Relaxed structures from a DFT study of one Na atom on free-standing monolayer 1H-MoSe2 with one Se vacancy in the upper face

They can include metastable forms and reference structures, such as a clean host or a free molecule. Learned potentials proposed many of the starting structures, and made any amorphous part.

A slab (Mo27NaSe53, net moment 1 μB), relaxed in r2SCAN+rVV10:
81
Lattice="14.8664 8.5831 0 -14.8664 8.5831 0 0 0 17" pbc="T T F"
Se 0.003 17.145 6.288
Se 1.677 2.83 6.396
Se -4.939 2.854 6.44
Se -1.649 2.878 6.36
Se -9.879 5.707 6.432
Se -3.292 5.721 6.444
Se 0.022 5.725 6.43
Se -11.558 8.587 6.398
Se 11.576 8.576 6.385
Se -3.284 11.435 6.45
Se 0.021 11.428 6.439
Se 3.329 11.422 6.444
Se -4.94 14.292 6.439
Se -1.635 14.284 6.382
Se 1.689 14.265 6.36
Se -6.586 5.716 6.452
Se 3.326 5.699 6.454
Se 6.625 5.707 6.462
Se -8.249 8.58 6.455
Se -4.942 8.58 6.463
Se -1.636 8.579 6.451
Se 1.677 8.571 6.451
Se 4.979 8.563 6.463
Se 8.282 8.572 6.45
Se -9.895 11.431 6.455
Se -6.593 11.433 6.462
Se 6.631 11.426 6.452
Mo -1.571 0.974 7.959
Mo 0.014 3.78 8.049
Mo -13.293 9.473 7.999
Mo 0.072 15.281 7.956
Mo -6.584 3.806 8.106
Mo -3.272 3.797 8.083
Mo 3.305 3.777 8.1
Mo -8.246 6.668 8.104
Mo -4.936 6.666 8.114
Mo -1.633 6.663 8.099
Mo 1.671 6.658 8.103
Mo 4.971 6.654 8.12
Mo 8.287 6.666 8.109
Mo -9.924 9.524 8.101
Mo -6.599 9.528 8.12
Mo -3.283 9.534 8.115
Mo 0.023 9.528 8.105
Mo 3.325 9.525 8.113
Mo 6.636 9.523 8.116
Mo 9.953 9.53 8.087
Mo -8.246 12.384 8.12
Mo -4.931 12.394 8.109
Mo -1.618 12.403 8.086
Mo 1.672 12.4 8.083
Mo 4.973 12.387 8.1
Mo -3.259 15.262 8.059
Mo 3.3 15.255 8.051
Se -4.918 2.847 9.749
Se -1.582 2.789 9.714
Se 1.598 2.756 9.712
Se 0.018 5.678 9.735
Se -11.663 8.557 9.711
Se 11.701 8.591 9.691
Se 0.025 11.45 9.749
Se -4.899 14.316 9.746
Se 4.945 14.309 9.737
Se -1.559 14.385 9.691
Se 1.642 14.367 9.712
Se -6.593 5.713 9.766
Se -3.274 5.695 9.757
Se 3.306 5.685 9.765
Se 6.634 5.712 9.774
Se -8.271 8.571 9.766
Se -4.937 8.576 9.773
Se -1.628 8.569 9.763
Se 1.67 8.566 9.765
Se 4.978 8.569 9.772
Se 8.311 8.577 9.762
Se -9.913 11.421 9.767
Se -6.584 11.439 9.774
Se 3.314 11.449 9.757
Se 6.627 11.438 9.764
Se -3.265 11.458 9.761
Na -0.068 17.094 10.712

A slab (Mo27NaSe53, net moment 1 μB), relaxed in r2SCAN+rVV10:
81
Lattice="14.8664 8.5831 0 -14.8664 8.5831 0 0 0 17" pbc="T T F"
Na 13.16 9.55 5.737
Se -1.666 2.918 7.843
Se 1.669 14.268 7.844
Se 0.007 17.141 7.776
Se 1.67 2.844 7.876
Se -4.97 2.87 7.915
Se -9.902 5.718 7.919
Se -6.611 5.731 7.938
Se -3.315 5.745 7.927
Se 0.011 5.746 7.916
Se 3.31 5.719 7.939
Se -11.568 8.599 7.88
Se -8.267 8.588 7.941
Se -1.655 8.59 7.94
Se 1.66 8.587 7.941
Se 8.247 8.579 7.933
Se 11.532 8.57 7.866
Se -9.908 11.443 7.938
Se -6.615 11.439 7.95
Se -3.31 11.437 7.933
Se 0.004 11.433 7.924
Se 3.31 11.432 7.932
Se 6.605 11.439 7.939
Se -4.966 14.289 7.923
Se -1.65 14.282 7.86
Se 6.605 5.717 7.95
Se -4.965 8.591 7.951
Se 4.956 8.576 7.952
Mo -1.594 0.983 9.425
Mo 0.05 15.286 9.438
Mo 0.007 3.796 9.526
Mo -13.3 9.484 9.479
Mo -3.276 15.256 9.535
Mo 3.275 15.268 9.534
Mo -6.606 3.817 9.587
Mo -3.299 3.813 9.556
Mo 3.29 3.793 9.578
Mo 6.602 3.81 9.606
Mo -8.269 6.678 9.591
Mo -4.958 6.677 9.6
Mo -1.651 6.673 9.584
Mo 1.655 6.673 9.59
Mo 4.953 6.667 9.608
Mo 8.269 6.675 9.593
Mo -9.941 9.534 9.583
Mo -6.621 9.536 9.609
Mo -3.304 9.542 9.602
Mo 0.004 9.538 9.593
Mo 3.305 9.539 9.604
Mo 6.613 9.534 9.602
Mo 9.923 9.543 9.558
Mo -4.953 12.398 9.594
Mo -1.642 12.409 9.564
Mo 1.652 12.412 9.568
Mo 4.951 12.4 9.588
Se 11.689 8.603 11.149
Se -1.599 2.788 11.175
Se 1.586 2.761 11.186
Se -4.934 2.854 11.226
Se -3.293 5.699 11.239
Se 0.002 5.684 11.22
Se -11.689 8.573 11.193
Se 8.295 8.589 11.244
Se -3.283 11.468 11.247
Se 0.002 11.466 11.233
Se 3.291 11.466 11.247
Se -4.912 14.324 11.229
Se 4.917 14.324 11.224
Se -1.572 14.392 11.166
Se 1.61 14.387 11.194
Se 4.929 2.848 11.25
Se -6.616 5.721 11.252
Se 3.289 5.694 11.252
Se 6.617 5.722 11.261
Se -8.296 8.581 11.254
Se -4.958 8.584 11.262
Se -1.647 8.578 11.251
Se 1.65 8.579 11.256
Se 4.959 8.582 11.263
Se -6.606 11.448 11.263
Se 6.607 11.451 11.25

A slab (Mo27NaSe53, net moment 1 μB), relaxed in r2SCAN+rVV10:
81
Lattice="14.8664 8.5831 0 -14.8664 8.5831 0 0 0 17" pbc="T T F"
Na 13.149 7.594 5.732
Se 0.002 0.004 7.782
Se -1.667 2.899 7.848
Se 1.674 14.278 7.848
Se -4.968 2.878 7.927
Se 1.668 2.853 7.885
Se 4.956 2.864 7.946
Se -9.896 5.721 7.925
Se -6.607 5.73 7.946
Se -3.31 5.736 7.938
Se 0.004 5.739 7.925
Se 3.305 5.72 7.947
Se 9.897 5.717 7.927
Se -11.564 8.605 7.885
Se -8.263 8.59 7.947
Se -1.656 8.586 7.946
Se 1.657 8.583 7.947
Se 8.242 8.585 7.937
Se 11.538 8.601 7.878
Se -3.313 11.433 7.937
Se 0.006 11.429 7.928
Se 3.31 11.436 7.938
Se 6.605 11.443 7.946
Se -1.65 14.28 7.879
Se 6.599 5.72 7.956
Se -4.963 8.586 7.958
Se 4.952 8.579 7.958
Se -6.616 11.441 7.955
Mo -1.59 0.992 9.443
Mo 0.062 15.299 9.444
Mo 1.57 0.908 9.483
Mo -0.003 3.792 9.539
Mo -11.586 6.689 9.539
Mo 11.58 6.688 9.542
Mo -6.608 3.82 9.598
Mo -3.291 3.808 9.57
Mo 3.289 3.797 9.588
Mo 6.601 3.814 9.612
Mo -8.265 6.681 9.599
Mo -4.956 6.675 9.609
Mo -1.652 6.673 9.594
Mo 1.651 6.673 9.599
Mo 4.949 6.67 9.615
Mo 8.264 6.681 9.597
Mo -9.937 9.537 9.588
Mo -6.617 9.538 9.614
Mo -3.304 9.542 9.607
Mo 0.002 9.538 9.598
Mo 3.301 9.541 9.609
Mo 6.609 9.538 9.607
Mo 9.915 9.548 9.565
Mo -4.952 12.404 9.597
Mo -1.642 12.4 9.566
Mo 1.649 12.417 9.571
Mo 4.951 12.404 9.594
Se -1.598 2.788 11.199
Se 1.585 2.761 11.197
Se -4.937 2.854 11.237
Se -9.947 5.745 11.23
Se -0.001 5.683 11.23
Se 9.95 5.747 11.233
Se -11.685 8.578 11.197
Se 11.679 8.611 11.16
Se 0.001 11.468 11.238
Se -1.572 14.397 11.16
Se 1.614 14.393 11.2
Se 4.931 2.85 11.257
Se -6.615 5.723 11.262
Se -3.292 5.699 11.251
Se 3.286 5.697 11.261
Se 6.614 5.726 11.266
Se -8.292 8.585 11.261
Se -4.956 8.585 11.268
Se -1.648 8.58 11.258
Se 1.647 8.581 11.262
Se 4.954 8.585 11.268
Se 8.289 8.592 11.251
Se -6.603 11.452 11.266
Se -3.284 11.47 11.251
Se 3.287 11.47 11.25
Se 6.604 11.454 11.258

A slab (Mo27NaSe53, net moment 1 μB), relaxed in r2SCAN+rVV10:
81
Lattice="14.8664 8.5831 0 -14.8664 8.5831 0 0 0 17" pbc="T T F"
Na -13.174 7.611 5.729
Se -1.68 2.897 7.849
Se 14.828 8.58 7.783
Se 1.655 2.848 7.884
Se -4.964 2.866 7.933
Se 4.959 2.869 7.945
Se -9.891 5.713 7.923
Se -6.603 5.726 7.948
Se -3.313 5.736 7.938
Se -0.002 5.737 7.924
Se 3.305 5.712 7.948
Se 9.902 5.721 7.933
Se -11.568 8.611 7.9
Se -8.254 8.59 7.945
Se -1.658 8.587 7.946
Se 1.656 8.576 7.946
Se 8.255 8.58 7.944
Se 11.544 8.592 7.875
Se -3.309 11.443 7.942
Se -0.005 11.426 7.927
Se 3.317 11.418 7.934
Se 6.613 11.433 7.948
Se -1.664 14.291 7.868
Se 1.668 14.256 7.855
Se 6.605 5.719 7.958
Se -4.958 8.59 7.959
Se 4.96 8.568 7.959
Se -6.609 11.446 7.957
Mo -1.598 0.992 9.446
Mo 0.041 15.288 9.44
Mo 1.542 0.913 9.488
Mo -0.011 3.791 9.539
Mo 11.586 6.693 9.548
Mo 3.285 15.261 9.537
Mo -6.606 3.816 9.601
Mo -3.293 3.811 9.574
Mo 3.284 3.786 9.588
Mo 6.602 3.813 9.613
Mo -8.264 6.679 9.596
Mo -4.955 6.678 9.61
Mo -1.655 6.674 9.594
Mo 1.648 6.665 9.598
Mo 4.95 6.661 9.616
Mo 8.265 6.677 9.605
Mo -9.928 9.54 9.583
Mo -6.615 9.539 9.614
Mo -3.302 9.546 9.61
Mo 0.002 9.535 9.597
Mo 3.305 9.53 9.607
Mo 6.614 9.53 9.611
Mo 9.927 9.539 9.576
Mo -4.95 12.407 9.603
Mo -1.64 12.414 9.571
Mo 1.653 12.396 9.564
Mo 4.953 12.395 9.591
Se -1.605 2.791 11.202
Se 1.572 2.76 11.201
Se -4.935 2.854 11.242
Se -0.005 5.682 11.23
Se 9.953 5.748 11.24
Se -11.687 8.577 11.184
Se 11.686 8.61 11.174
Se 0.005 11.464 11.236
Se 3.29 11.459 11.248
Se 4.921 14.322 11.227
Se -1.572 14.401 11.174
Se 1.611 14.377 11.186
Se -6.614 5.723 11.261
Se -3.294 5.703 11.253
Se 3.283 5.688 11.259
Se 6.614 5.72 11.271
Se -8.291 8.585 11.258
Se -4.955 8.588 11.269
Se -1.647 8.58 11.259
Se 1.647 8.574 11.26
Se 4.956 8.576 11.269
Se 8.292 8.587 11.258
Se -9.935 11.428 11.256
Se 6.605 11.448 11.259
Se -6.602 11.452 11.268
Se -3.281 11.474 11.254
